Relaxed structures from a DFT study of these cases:
- a Si vacancy with added H near the interface of HfO2/SiO2 on Si0.75Ge0.25(001) strained to Si
- a Si vacancy near the interface of HfO2/SiO2 on Si0.75Ge0.25(001) strained to Si

They can include metastable forms and reference structures, such as a clean host or a free molecule. Learned potentials proposed many of the starting structures, and made any amorphous part.

A periodic cell (Ge22H5Hf33O130Si99, net moment 1 μB), relaxed in HSE06:
289
Lattice="10.8885 0 0 0 10.8885 0 1.0626 -0.3853 38.1647" pbc="T T T"
O 2.776 2.751 0.115
O 8.244 8.13 0.162
Si 9.418 9.251 0.226
Si 1.534 1.728 0.346
Si 3.984 3.839 0.251
Si 1.932 7.044 0.312
Si 3.994 9.379 0.309
Si 7.143 6.97 0.418
Si 7.427 1.782 0.522
Si 9.058 3.548 0.526
Si 0.171 8.112 1.527
Ge 2.751 0.041 1.574
Si 5.595 2.751 1.642
Ge 5.513 8.158 1.646
Si 8.442 0.027 1.658
Si 2.997 5.486 1.656
Ge 10.88 2.728 1.78
Ge 8.223 5.374 1.763
Si 4.203 1.362 2.972
Ge 1.475 4.195 3.011
Si 9.729 6.774 2.989
Si 1.436 9.505 2.993
Ge 6.938 9.595 2.989
Si 4.257 6.785 3.129
Si 9.686 1.273 3.195
Si 6.829 4.075 3.157
Si 5.529 0.028 4.386
Ge 2.822 2.711 4.391
Si 8.259 2.695 4.438
Ge 8.313 8.137 4.376
Si 2.831 8.182 4.38
Si 5.561 5.45 4.538
Si 11.002 5.482 4.453
Si 0.168 10.819 4.493
Si 6.89 1.349 5.766
Si 4.169 4.073 5.798
Si 9.634 4.078 5.794
Si 1.482 6.835 5.758
Si 4.193 9.543 5.771
Si 9.649 9.504 5.799
Si 1.46 1.35 5.851
Si 6.948 6.807 5.854
Si 2.874 0.028 7.176
Ge 8.259 -0.011 7.164
Ge 5.53 2.696 7.162
Si 10.929 2.701 7.213
Ge 2.808 5.447 7.157
Si 8.321 5.444 7.2
Ge 10.982 8.123 7.176
Si 5.562 8.199 7.167
Si 1.421 4.078 8.531
Si 4.216 6.812 8.508
Ge 1.464 9.561 8.543
Si 4.213 1.34 8.596
Si 9.532 1.367 8.639
Ge 6.914 4.086 8.58
Si 9.64 6.78 8.613
Si 6.922 9.518 8.586
Si 10.928 -0.002 9.915
Si 2.848 2.778 9.859
Si 5.557 5.499 9.906
Ge 2.837 8.114 9.924
Si 5.583 -0.017 9.969
Si 10.981 5.392 9.955
Si 8.286 8.172 9.957
Ge 8.066 2.636 10.165
Si 1.483 1.371 11.101
Si 4.179 4.172 11.218
Si 4.273 9.461 11.24
Si 9.592 4.062 11.31
Si 1.456 6.762 11.315
Si 6.925 6.805 11.293
Si 9.605 9.553 11.364
Si 6.583 1.239 11.719
Ge 2.914 0.064 12.429
Ge 11.033 2.654 12.532
Si 2.959 5.548 12.68
Ge 8.294 5.473 12.713
Ge 5.663 8.196 12.743
Si 11.022 8.162 12.675
Si 8.281 -0.011 12.867
Si 4.571 1.277 13.649
H 6.167 3.245 13.614
Ge 1.598 4.045 13.84
Si 1.644 9.527 13.816
Si 9.812 1.315 14.088
Si 9.736 6.803 14.095
Si 4.256 6.887 14.176
Si 7.084 4.174 14.327
Ge 7.065 9.482 14.378
Si 2.884 2.486 15.03
Si 0.682 0.175 15.231
Si 10.991 5.189 15.227
Si 5.045 10.443 15.236
Si 3.289 8.764 15.291
O 1.9 1.25 15.447
Si 8.807 2.962 15.383
Si 5.862 5.796 15.509
Si 8.278 7.817 15.66
O 9.935 4.072 15.852
O 7.039 6.819 15.983
H 0.882 5.853 16.293
O 3.185 3.203 16.468
H 5.188 0.138 16.603
O 8.28 2.153 16.701
O 0.466 10.37 16.709
O 2.553 8.683 16.785
O 5.104 5.44 16.904
O 8.971 8.066 17.128
Si 1.373 9.397 17.659
Si 2.667 3.305 18.007
O 6.569 3.588 17.978
Si 7.931 2.732 18.169
O 1.156 3.944 18.153
O 10.165 5.916 18.157
Si 5.36 4.624 18.263
Si 9.884 7.5 18.348
O 11.292 8.284 18.316
O 2.699 1.831 18.637
O 9.298 3.489 18.645
O 3.889 4.109 18.731
Si 10.608 4.474 18.775
O 2.047 10.218 18.878
O 7.48 1.563 19.166
O 5.959 5.527 19.463
Si 2.127 0.743 19.664
O 9.113 7.735 19.782
O 0.626 1.256 20.04
O 6.714 10.092 20.135
Si 7.578 0.563 20.418
O 10.821 4.687 20.353
O 9.176 0.274 20.578
O 3.001 0.623 21.01
Si 6.417 5.173 20.974
Si 10.443 1.033 21.201
O 7.869 4.536 21.242
Si 9.251 7.981 21.379
Hf 6.039 8.802 21.45
O 5.318 4.151 21.621
O 6.409 6.653 21.657
O 7.131 1.201 21.82
O 3.294 5.767 21.83
O 10.394 8.954 21.782
O 10.076 2.414 22.046
Hf 9.777 4.468 21.954
O 4.195 8.235 22.035
O 9.369 6.568 22.223
O 7.894 8.544 22.179
O 2.881 3.16 22.341
O 1.599 7.714 22.306
Si 3.921 4.376 22.366
O 11.09 0.284 22.486
Si 3.059 7.198 22.528
O 5.466 10.253 22.74
Hf 3.17 1.051 22.932
O 11.311 4.806 23.304
Hf 0.741 9.242 23.29
O 2.638 9.97 23.431
Hf 7.613 6.626 23.474
Hf 6.614 0.847 23.699
O 4.923 1.935 23.737
O 1.617 1.826 23.883
O 3.869 4.609 24.018
O 6.502 5.012 23.991
Hf 10.468 1.549 24.1
O 8.887 4.863 24.097
O 8.439 1.985 24.171
O 3.384 7.22 24.201
O 5.917 7.608 24.201
Hf 1.875 3.834 24.342
Hf 4.48 9.196 24.285
O 11.492 7.831 24.815
Hf 10.449 6.034 24.885
O 8.752 7.436 24.937
O 10.669 10.618 24.888
O 6.244 10.155 25.064
O 3.737 0.336 25.234
Hf 7.533 3.611 25.177
Hf 5.074 5.925 25.154
O 11.029 3.066 25.416
O 1.4 5.487 25.615
O 6.603 1.679 25.694
Hf 4.563 2.191 25.873
O 2.74 3.008 26.056
O 5.614 4.011 26.094
Hf 2.181 7.318 26.172
O 3.731 8.777 26.184
O 6.717 6.273 26.495
O 3.778 6.028 26.669
O 8.633 9.763 26.68
O 9.808 5.995 26.761
Hf 6.853 -0.247 26.924
Hf 8.324 7.576 26.94
Hf 10.551 10.43 26.945
O 1.478 0.773 27.018
O 1.302 9.12 27.033
O 8.008 3.754 27.076
Hf 3.042 10.471 27.072
O 9.947 1.456 27.206
Hf 0.952 2.708 27.319
O 4.713 0.899 27.513
O 6.525 8.824 27.73
Hf 6.527 4.914 28.057
O 1.96 6.898 28.227
O 9.994 7.926 28.182
O 7.278 1.136 28.352
O 10.404 3.911 28.364
Hf 8.89 2.496 28.546
O 2.255 3.777 28.48
O 4.922 3.678 28.624
Hf 3.394 5.46 28.652
O 8.043 6.169 28.704
Hf 9.973 5.853 28.907
O 5.23 6.392 29.009
O 2.786 9.714 29.037
O 10.637 10.323 29.024
Hf 0.846 8.505 29.138
Hf 5.605 1.879 29.365
O 0.924 1.862 29.519
O 7.306 3.457 29.572
Hf 5.773 8.33 29.553
O 5.415 10.484 29.816
O 3.737 1.508 30.058
O 11.078 6.93 30.274
O 9.275 1.865 30.434
Hf 2.357 2.964 30.363
O 2.899 5.1 30.534
O 7.38 8.203 30.537
Hf 10.895 0.476 30.743
Hf 3.621 10.366 30.687
O 9.543 4.641 30.915
O 0.899 9.351 31.047
O 4.42 8.481 31.063
O 5.853 2.492 31.411
Hf 7.93 3.232 31.562
O 1.947 0.839 31.757
O 1.062 3.681 31.823
Si 10.581 4.487 32.131
Si 7.712 8.394 32.103
O 3.506 3.38 32.221
O 7.067 4.911 32.245
Hf 11.157 7.858 32.306
O 9.879 0.084 32.437
O 2.394 7.209 32.422
O 9.17 7.829 32.358
O 7.468 9.938 32.484
Hf 2.515 5.181 32.615
Si 4.825 2.592 32.676
O 7.814 1.693 32.791
O 11.239 5.804 32.777
O 6.505 7.578 32.918
O 3.21 9.833 32.864
O 4.245 1.112 33.039
Si 8.411 0.235 33.087
Si 2.737 0.466 33.15
O 4.724 5.945 33.098
Hf 4.05 7.946 33.128
O 9.766 3.577 33.236
Si 6.371 5.929 33.249
O 5.407 3.304 34.022
O 11.164 8.702 34.104
O 1.901 0.773 34.457
O 2.434 5.188 34.576
O 8.254 0.053 34.71
O 7.168 5.826 34.666
Si 9.964 3.415 34.897
O 3.412 7.591 34.983
O 11.488 2.868 35.243
O 8.775 2.481 35.424
O 9.607 4.887 35.443
O 9.242 7.438 35.415
O 3.462 2.505 35.5
Si 5.084 2.768 35.544
Si 10.735 8.115 35.534
Si 1.929 1.933 35.598
Si 8.463 6.037 35.631
Si 2.429 6.433 35.601
Si 7.784 1.222 35.718
O 6.174 1.546 35.657
O 11.812 6.965 35.88
O 5.401 3.741 36.814
O 10.774 9.171 36.799
O 1.823 1.23 37.05
O 2.811 5.852 37.075
O 7.832 5.964 37.123
O 8.076 0.764 37.228
H 5.706 9.57 37.268
H 10.603 3.586 37.364
O 3.931 7.91 38.007

A periodic cell (Ge22H5Hf33O130Si99, charge -1), relaxed in HSE06:
289
Lattice="10.8885 0 0 0 10.8885 0 1.0626 -0.3853 38.1647" pbc="T T T"
O 2.787 2.76 0.089
O 8.255 8.137 0.138
Si 9.425 9.263 0.227
Si 1.546 1.74 0.349
Si 3.993 3.851 0.252
Si 1.942 7.059 0.317
Si 4.003 9.39 0.311
Si 7.152 6.983 0.421
Si 7.436 1.797 0.526
Si 9.069 3.561 0.525
Si 0.181 8.129 1.528
Ge 2.763 0.053 1.577
Si 5.606 2.768 1.642
Ge 5.524 8.173 1.649
Si 8.449 0.04 1.657
Si 3.008 5.499 1.655
Ge 10.894 2.744 1.78
Ge 8.236 5.389 1.763
Si 4.218 1.378 2.973
Ge 1.49 4.208 3.015
Si 9.739 6.789 2.991
Si 1.446 9.519 2.998
Ge 6.948 9.609 2.994
Si 4.269 6.797 3.131
Si 9.695 1.288 3.193
Si 6.84 4.093 3.161
Si 5.541 0.045 4.392
Ge 2.842 2.727 4.393
Si 8.271 2.71 4.442
Si 2.843 8.194 4.383
Ge 8.325 8.154 4.379
Si 0.128 5.499 4.453
Si 5.575 5.47 4.547
Si 0.176 10.836 4.496
Si 1.477 1.366 5.845
Si 6.904 1.366 5.774
Si 4.185 4.09 5.807
Si 9.653 4.093 5.796
Si 1.494 6.848 5.764
Si 9.659 9.519 5.806
Si 4.205 9.556 5.774
Si 6.961 6.833 5.864
Si 2.88 0.038 7.172
Ge 8.276 0.008 7.176
Ge 5.547 2.712 7.174
Si 10.961 2.72 7.209
Ge 2.821 5.465 7.166
Si 8.338 5.464 7.197
Ge 10.994 8.139 7.184
Si 5.575 8.227 7.186
Si 1.447 4.086 8.547
Si 4.233 6.828 8.517
Si 4.2 1.358 8.591
Si 9.566 1.394 8.63
Ge 6.937 4.117 8.578
Si 9.648 6.8 8.621
Ge 1.473 9.577 8.556
Si 6.922 9.563 8.615
Si 10.945 0.023 9.929
Si 2.904 2.825 9.885
Si 5.525 5.476 9.912
Ge 2.852 8.128 9.933
Si 5.576 0.047 9.996
Si 11 5.409 9.956
Si 8.286 8.192 9.967
Ge 8.075 2.629 10.141
Si 1.526 1.39 11.103
Si 4.458 3.937 11.301
Si 9.605 4.057 11.284
Si 1.509 6.734 11.325
Si 6.913 6.799 11.273
Si 4.282 9.485 11.251
Si 9.591 9.588 11.375
Si 6.461 1.419 11.742
Ge 2.926 0.07 12.468
Ge 11.046 2.658 12.527
Si 3.072 5.433 12.594
Ge 8.287 5.457 12.686
Ge 5.661 8.19 12.741
Si 11.03 8.154 12.662
Si 8.205 0.072 12.84
H 6.174 3.176 13.727
Si 4.58 1.232 13.76
Ge 1.639 4.042 13.82
Si 1.638 9.516 13.824
Si 9.8 1.314 14.07
Si 4.244 6.839 14.141
Si 9.733 6.79 14.075
Si 7.105 4.171 14.332
Ge 7.05 9.504 14.363
Si 2.869 2.45 15.042
Si 0.656 0.163 15.23
Si 11.021 5.193 15.2
Si 3.266 8.697 15.29
Si 5.009 10.366 15.306
Si 8.843 2.978 15.375
O 1.837 1.264 15.506
Si 5.873 5.804 15.487
Si 8.278 7.83 15.63
O 9.986 4.068 15.864
O 7.031 6.845 15.976
H 0.894 5.871 16.274
O 3.179 3.199 16.475
H 5.174 -0.023 16.705
O 8.303 2.17 16.701
O 11.322 10.341 16.709
O 2.51 8.622 16.789
O 5.121 5.44 16.894
O 8.966 8.067 17.117
Si 1.353 9.376 17.647
Si 2.67 3.31 18.004
O 6.573 3.585 18.003
Si 7.941 2.734 18.161
O 1.16 3.949 18.17
Si 5.362 4.628 18.248
O 10.154 5.919 18.162
Si 9.866 7.503 18.338
O 11.27 8.291 18.358
O 2.704 1.844 18.658
O 9.299 3.49 18.669
O 3.893 4.117 18.731
Si 10.608 4.479 18.765
O 2.048 10.214 18.855
O 7.496 1.556 19.157
O 5.954 5.533 19.459
Si 2.12 0.732 19.644
O 9.088 7.726 19.782
O 0.617 1.241 20.029
O 6.709 10.091 20.134
Si 7.574 0.563 20.408
O 10.82 4.699 20.352
O 9.166 0.261 20.599
O 2.983 0.606 21.005
Si 6.407 5.17 20.963
Si 10.441 1.025 21.194
O 7.859 4.539 21.253
Si 9.24 7.974 21.372
Hf 6.034 8.793 21.432
O 5.311 4.147 21.617
O 6.394 6.646 21.66
O 7.116 1.206 21.809
O 3.286 5.764 21.829
O 10.378 8.948 21.791
Hf 9.773 4.466 21.936
O 10.077 2.408 22.042
O 4.191 8.233 22.049
O 9.365 6.564 22.228
O 7.881 8.533 22.177
O 2.87 3.158 22.334
O 1.593 7.712 22.304
Si 3.914 4.371 22.357
O 11.096 0.282 22.481
Si 3.051 7.193 22.528
O 5.469 10.241 22.732
Hf 3.156 1.046 22.914
O 11.301 4.801 23.302
Hf 0.734 9.241 23.285
O 2.634 9.967 23.432
Hf 7.604 6.615 23.465
Hf 6.606 0.843 23.684
O 4.911 1.924 23.726
O 1.613 1.825 23.881
O 3.863 4.6 24.013
O 6.492 5.002 23.992
Hf 10.463 1.548 24.089
O 8.878 4.86 24.103
O 8.434 1.98 24.165
O 3.374 7.211 24.202
O 5.909 7.597 24.207
Hf 1.867 3.832 24.335
Hf 4.478 9.188 24.275
O 11.485 7.831 24.813
Hf 10.441 6.034 24.876
O 8.741 7.433 24.933
O 10.662 10.619 24.884
O 6.237 10.151 25.058
O 3.731 0.332 25.237
Hf 7.528 3.606 25.172
Hf 5.066 5.918 25.152
O 11.023 3.06 25.414
O 1.391 5.485 25.61
O 6.594 1.676 25.684
Hf 4.555 2.185 25.861
O 2.733 3.007 26.053
O 5.607 4.006 26.097
Hf 2.175 7.316 26.167
O 3.725 8.773 26.178
O 6.71 6.272 26.495
O 3.77 6.024 26.667
O 8.628 9.763 26.675
O 9.803 5.998 26.756
Hf 6.848 -0.244 26.914
Hf 8.318 7.574 26.932
Hf 10.547 10.43 26.94
O 1.475 0.771 27.016
O 1.298 9.12 27.029
O 8.002 3.753 27.072
Hf 3.039 10.468 27.066
O 9.944 1.454 27.206
Hf 0.949 2.707 27.314
O 4.709 0.903 27.51
O 6.517 8.83 27.725
Hf 6.523 4.914 28.055
O 1.956 6.899 28.223
O 9.989 7.929 28.176
O 7.273 1.139 28.345
O 10.4 3.912 28.357
Hf 8.886 2.497 28.542
O 2.25 3.78 28.477
O 4.917 3.685 28.631
Hf 3.391 5.462 28.651
O 8.04 6.169 28.7
Hf 9.971 5.855 28.901
O 5.227 6.398 29.006
O 2.785 9.715 29.035
O 10.633 10.324 29.021
Hf 0.842 8.506 29.135
Hf 5.602 1.88 29.362
O 0.923 1.864 29.516
Hf 5.768 8.336 29.549
O 7.304 3.459 29.569
O 5.412 10.492 29.816
O 3.732 1.511 30.052
O 11.075 6.931 30.267
O 9.274 1.867 30.429
Hf 2.354 2.968 30.361
O 2.894 5.103 30.532
O 7.377 8.21 30.532
Hf 10.894 0.478 30.74
Hf 3.617 10.371 30.686
O 9.543 4.644 30.908
O 0.897 9.352 31.043
O 4.417 8.486 31.058
O 5.85 2.497 31.405
Hf 7.929 3.236 31.561
O 1.945 0.841 31.753
O 1.059 3.682 31.821
Si 10.579 4.49 32.127
Si 7.712 8.397 32.099
O 3.504 3.383 32.217
O 7.066 4.917 32.239
O 9.169 7.83 32.347
Hf 11.158 7.862 32.309
O 9.877 0.089 32.433
O 2.394 7.212 32.418
O 7.469 9.94 32.481
Hf 2.514 5.183 32.618
Si 4.824 2.596 32.674
O 7.811 1.694 32.78
O 11.239 5.806 32.771
O 6.505 7.581 32.911
O 3.207 9.836 32.859
O 4.244 1.113 33.026
Si 8.41 0.239 33.087
Si 2.735 0.47 33.148
O 4.724 5.949 33.094
Hf 4.049 7.949 33.129
O 9.761 3.582 33.23
Si 6.372 5.932 33.248
O 5.409 3.307 34.016
O 11.16 8.712 34.097
O 1.901 0.778 34.454
O 2.437 5.198 34.573
O 8.253 0.061 34.707
O 7.17 5.832 34.661
Si 9.964 3.422 34.896
O 3.41 7.598 34.976
O 11.49 2.873 35.228
O 8.771 2.488 35.41
O 9.608 4.897 35.43
O 9.241 7.447 35.4
O 3.463 2.513 35.481
Si 5.086 2.776 35.544
Si 10.732 8.126 35.533
O 6.173 1.551 35.648
Si 1.931 1.94 35.599
Si 8.464 6.047 35.633
Si 2.428 6.441 35.605
Si 7.784 1.229 35.721
O 11.808 6.97 35.86
O 5.407 3.753 36.804
O 10.78 9.182 36.791
O 1.831 1.239 37.046
O 2.81 5.866 37.074
O 7.836 5.975 37.12
O 8.081 0.779 37.227
H 5.712 9.58 37.266
H 10.602 3.592 37.355
O 3.944 7.918 37.993

A periodic cell (Ge22H5Hf33O130Si99, charge -2, net moment 1 μB), relaxed in HSE06:
289
Lattice="10.8885 0 0 0 10.8885 0 1.0626 -0.3853 38.1647" pbc="T T T"
O 2.808 2.762 0.074
O 8.282 8.133 0.122
Si 9.445 9.265 0.229
Si 4.012 3.854 0.253
Si 1.966 7.066 0.322
Si 4.029 9.391 0.311
Si 1.569 1.742 0.354
Si 7.174 6.987 0.426
Si 7.461 1.797 0.529
Si 9.093 3.562 0.524
Si 0.206 8.135 1.528
Ge 2.79 0.056 1.579
Si 5.631 2.769 1.636
Si 8.475 0.041 1.662
Si 3.03 5.503 1.658
Ge 5.55 8.18 1.654
Ge 10.919 2.749 1.783
Ge 8.261 5.391 1.763
Si 4.25 1.383 2.972
Ge 1.515 4.212 3.022
Si 9.766 6.793 2.991
Si 1.472 9.524 3.001
Ge 6.978 9.612 3.003
Si 4.294 6.802 3.133
Si 9.725 1.289 3.198
Si 6.865 4.09 3.158
Si 5.572 0.054 4.397
Ge 2.878 2.735 4.393
Si 8.296 2.711 4.444
Si 2.869 8.202 4.388
Ge 8.358 8.156 4.386
Si 0.211 -0.046 4.503
Si 0.153 5.507 4.458
Si 5.601 5.469 4.542
Si 1.526 1.372 5.846
Si 6.934 1.37 5.787
Si 4.21 4.103 5.815
Si 9.673 4.098 5.797
Si 1.518 6.859 5.77
Si 9.69 9.527 5.812
Si 4.235 9.568 5.779
Si 6.988 6.824 5.858
Ge 8.31 0.008 7.187
Si 2.924 0.054 7.196
Ge 5.569 2.722 7.179
Si 10.999 2.723 7.189
Ge 2.846 5.483 7.179
Si 8.354 5.461 7.208
Ge 11.023 8.15 7.196
Si 5.611 8.229 7.166
Si 1.451 4.103 8.542
Si 4.257 6.868 8.519
Si 4.268 1.36 8.627
Si 9.63 1.405 8.613
Ge 6.964 4.099 8.601
Si 9.67 6.802 8.624
Si 6.947 9.544 8.606
Ge 1.512 9.585 8.567
Si 10.981 0.026 9.938
Si 2.868 2.798 9.865
Si 5.588 5.544 9.89
Si 5.683 0.053 10.014
Si 11.01 5.423 9.973
Ge 2.899 8.177 9.972
Si 8.314 8.188 9.975
Ge 8.159 2.612 10.126
Si 1.542 1.382 11.151
Si 4.175 4.244 11.212
Si 9.605 4.089 11.307
Si 1.473 6.815 11.328
Si 6.96 6.804 11.314
Si 4.326 9.557 11.287
Si 9.627 9.583 11.381
Si 6.67 1.384 11.74
H 5.073 3.383 12.029
Ge 11.035 2.666 12.535
Ge 3.005 0.154 12.552
Si 2.935 5.584 12.691
Ge 5.67 8.199 12.744
Si 11.028 8.191 12.685
Ge 8.212 5.374 12.766
Si 8.284 0.017 12.852
Si 4.65 1.409 13.847
Si 1.656 9.563 13.823
Ge 1.61 4.032 13.862
Si 9.709 6.792 14.042
Si 9.78 1.348 14.098
Si 6.84 3.879 14.12
Si 4.287 6.863 14.188
Ge 7.045 9.498 14.374
Si 2.86 2.444 15.083
Si 0.634 0.192 15.237
Si 10.951 5.189 15.196
Si 8.699 3.049 15.3
Si 3.291 8.748 15.289
Si 5.03 10.445 15.304
Si 5.947 5.658 15.41
O 1.782 1.306 15.586
Si 8.259 7.791 15.613
O 9.877 4.1 15.846
O 7.06 6.747 15.941
H 0.822 5.853 16.282
O 3.156 3.233 16.504
H 5.234 -0.038 16.732
O 8.206 2.233 16.66
O 11.287 10.33 16.704
O 5.184 5.336 16.846
O 2.52 8.65 16.791
O 8.93 8.052 17.12
Si 1.335 9.377 17.625
Si 2.649 3.34 18.018
Si 7.92 2.711 18.151
O 6.521 3.518 18.187
O 1.129 3.95 18.183
O 10.119 5.915 18.188
Si 5.344 4.62 18.251
Si 9.849 7.504 18.324
O 11.26 8.283 18.346
O 2.7 1.877 18.693
O 9.277 3.469 18.677
O 3.854 4.173 18.753
Si 10.574 4.468 18.756
O 2.017 10.225 18.846
O 7.577 1.461 19.108
O 5.921 5.575 19.451
Si 2.098 0.739 19.627
O 9.091 7.739 19.792
O 0.593 1.242 20.026
O 6.713 10.061 20.135
Si 7.583 0.532 20.396
O 10.795 4.681 20.353
O 9.161 0.214 20.668
Si 6.386 5.168 20.937
O 2.955 0.595 20.998
Si 10.44 1.01 21.202
O 7.839 4.544 21.253
Si 9.232 7.965 21.378
Hf 6.027 8.764 21.416
O 5.296 4.141 21.602
O 6.371 6.63 21.671
O 7.089 1.206 21.779
O 3.268 5.758 21.834
O 10.353 8.942 21.84
Hf 9.754 4.452 21.923
O 10.068 2.391 22.055
O 4.183 8.225 22.072
O 9.359 6.551 22.235
O 7.864 8.509 22.183
O 2.852 3.154 22.328
Si 3.902 4.362 22.345
O 1.583 7.708 22.314
O 11.13 0.282 22.484
Si 3.039 7.184 22.535
O 5.478 10.217 22.722
Hf 3.13 1.039 22.892
O 11.286 4.789 23.303
Hf 0.732 9.239 23.297
O 2.638 9.962 23.44
Hf 7.591 6.593 23.457
Hf 6.595 0.835 23.653
O 4.893 1.902 23.71
O 1.61 1.825 23.895
O 3.858 4.584 24.006
O 6.48 4.98 23.996
Hf 10.459 1.547 24.086
O 8.865 4.849 24.112
O 8.425 1.966 24.16
O 3.362 7.195 24.21
O 5.901 7.576 24.218
Hf 1.859 3.83 24.33
Hf 4.479 9.174 24.266
O 11.476 7.828 24.824
Hf 10.432 6.028 24.866
O 8.729 7.421 24.929
O 10.658 10.616 24.887
O 6.234 10.144 25.047
Hf 7.52 3.592 25.171
Hf 5.056 5.901 25.152
O 3.727 0.322 25.253
O 11.014 3.054 25.417
O 1.381 5.48 25.607
O 6.581 1.667 25.669
Hf 4.543 2.172 25.846
O 2.726 3.006 26.055
O 5.6 3.994 26.107
Hf 2.169 7.309 26.166
O 3.72 8.763 26.177
O 6.703 6.264 26.499
O 3.762 6.012 26.669
O 8.626 9.756 26.671
O 9.797 5.993 26.752
Hf 6.847 -0.246 26.898
Hf 8.314 7.565 26.923
Hf 10.545 10.422 26.939
O 1.473 0.764 27.022
O 1.296 9.115 27.033
O 7.997 3.744 27.072
Hf 3.04 10.46 27.067
O 9.942 1.446 27.208
Hf 0.949 2.702 27.31
O 4.705 0.907 27.513
O 6.508 8.834 27.721
Hf 6.519 4.907 28.054
O 1.952 6.893 28.225
O 9.987 7.924 28.172
O 7.27 1.135 28.336
O 10.398 3.907 28.355
Hf 8.884 2.491 28.54
O 2.245 3.778 28.479
O 4.912 3.69 28.647
Hf 3.39 5.458 28.654
O 8.039 6.161 28.7
Hf 9.97 5.851 28.895
O 5.224 6.4 29.006
O 2.786 9.706 29.04
O 10.631 10.318 29.023
Hf 0.84 8.501 29.135
Hf 5.599 1.875 29.358
O 0.923 1.86 29.52
Hf 5.768 8.337 29.545
O 7.304 3.452 29.568
O 5.413 10.493 29.82
O 3.731 1.507 30.053
O 11.071 6.926 30.265
O 9.273 1.859 30.426
Hf 2.356 2.966 30.361
O 2.892 5.1 30.535
O 7.378 8.211 30.528
Hf 10.894 0.474 30.74
Hf 3.616 10.368 30.689
O 9.545 4.636 30.909
O 0.897 9.346 31.043
O 4.421 8.484 31.058
O 5.852 2.491 31.404
Hf 7.93 3.231 31.56
O 1.946 0.833 31.756
O 1.062 3.675 31.823
Si 10.581 4.482 32.128
Si 7.715 8.394 32.095
O 3.508 3.378 32.218
O 7.07 4.913 32.237
O 9.172 7.827 32.341
Hf 11.161 7.856 32.31
O 9.88 0.087 32.434
O 2.398 7.205 32.416
O 7.473 9.937 32.481
Hf 2.515 5.177 32.622
Si 4.828 2.59 32.674
O 7.813 1.689 32.777
O 11.242 5.8 32.769
O 6.51 7.577 32.908
O 3.209 9.83 32.861
O 4.247 1.106 33.021
Si 8.413 0.236 33.089
O 4.731 5.945 33.095
Hf 4.053 7.943 33.129
Si 2.738 0.464 33.151
O 9.765 3.577 33.231
Si 6.379 5.928 33.25
O 5.419 3.3 34.013
O 11.164 8.711 34.093
O 1.908 0.774 34.457
O 2.445 5.198 34.575
O 8.256 0.058 34.707
O 7.18 5.83 34.659
Si 9.973 3.42 34.9
O 3.415 7.598 34.972
O 11.5 2.87 35.222
O 8.778 2.485 35.406
O 9.616 4.896 35.427
O 9.249 7.446 35.392
O 3.473 2.512 35.471
Si 5.096 2.775 35.547
Si 10.739 8.128 35.534
O 6.183 1.548 35.649
Si 1.942 1.938 35.603
Si 8.473 6.047 35.636
Si 2.435 6.441 35.61
Si 7.794 1.226 35.728
O 11.814 6.968 35.851
O 5.42 3.759 36.797
O 10.795 9.185 36.785
O 1.847 1.24 37.048
O 2.822 5.873 37.075
O 7.847 5.979 37.121
O 8.101 0.775 37.227
H 10.623 3.587 37.349
H 5.737 9.579 37.262
O 3.974 7.916 37.984
